Relaxed surfaces of SiZrN (P4/nmm)

Miller indices refer to the conventional cell with roughly a = 3.4 Å, c = 6.9 Å. A slab's termination, or an adsorbate's site, needn't be the most stable one. Unless it was free, the lattice is the bulk crystal's, which may come from another functional.

A (001) slab (8 N, 8 Si and 8 Zr atoms), relaxed in r2SCAN with the first 8 atoms held:
24
Lattice="4.6137 0 0 0 4.6137 0 0 0 27.8728" pbc="T T F"
N 3.46 0 12.293
N 1.153 2.307 12.293
Zr 1.153 0 12.613
Zr 3.46 2.307 12.613
Si 0 1.153 15.26
Si 2.307 1.153 15.26
Si 0 3.46 15.26
Si 2.307 3.46 15.26
Si 0 1.153 6.305
Si 2.307 1.153 7.005
Si 0 3.46 7.005
Si 2.307 3.46 7.798
Zr 3.462 0.001 10.194
Zr 1.152 2.305 10.194
N 1.101 0.053 10.427
N 3.513 2.254 10.427
Zr 1.156 2.309 17.594
Zr 3.458 4.612 17.594
N 1.154 0 18.117
N 3.46 2.307 18.117
Zr 1.153 0 20.08
Zr 3.46 2.307 20.08
N 3.46 0 20.158
N 1.153 2.307 20.158
